Relaxed crystal structures

SrCaTiO4 (Pbcm), relaxed in r2SCAN:
{"group": "Pbcm", "cell": {"a": 12.155, "b": 5.495, "c": 5.444}, "sites": [["Ca", "4d", 0.1013, 0.48, 0.25], ["Sr", "4d", 0.3926, 0.5026, 0.25], ["Ti", "4d", 0.239, -0.0004, 0.25], ["O", "4c", 0.2491, 0.25, 0], ["O", "4c", 0.7715, 0.25, 0], ["O", "4d", 0.0806, 0.0459, 0.25], ["O", "4d", 0.4039, 0.9765, 0.25]]}

Sr9Ti4O17 (I4/mmm), relaxed in r2SCAN:
{"group": "I4/mmm", "cell": {"a": 3.875, "c": 55.52}, "sites": [["Sr", "2a", 0, 0, 0], ["Sr", "4e", 0, 0, 0.4538], ["Sr", "4e", 0, 0, 0.3873], ["Sr", "4e", 0, 0, 0.1602], ["Sr", "4e", 0, 0, 0.2263], ["Ti", "4e", 0, 0, 0.0798], ["Ti", "4e", 0, 0, 0.3067], ["O", "2b", 0, 0, 0.5], ["O", "4e", 0, 0, 0.044], ["O", "4e", 0, 0, 0.1156], ["O", "4e", 0, 0, 0.3426], ["O", "4e", 0, 0, 0.2709], ["O", "8g", 0, 0.5, 0.0797], ["O", "8g", 0, 0.5, 0.1932]]}
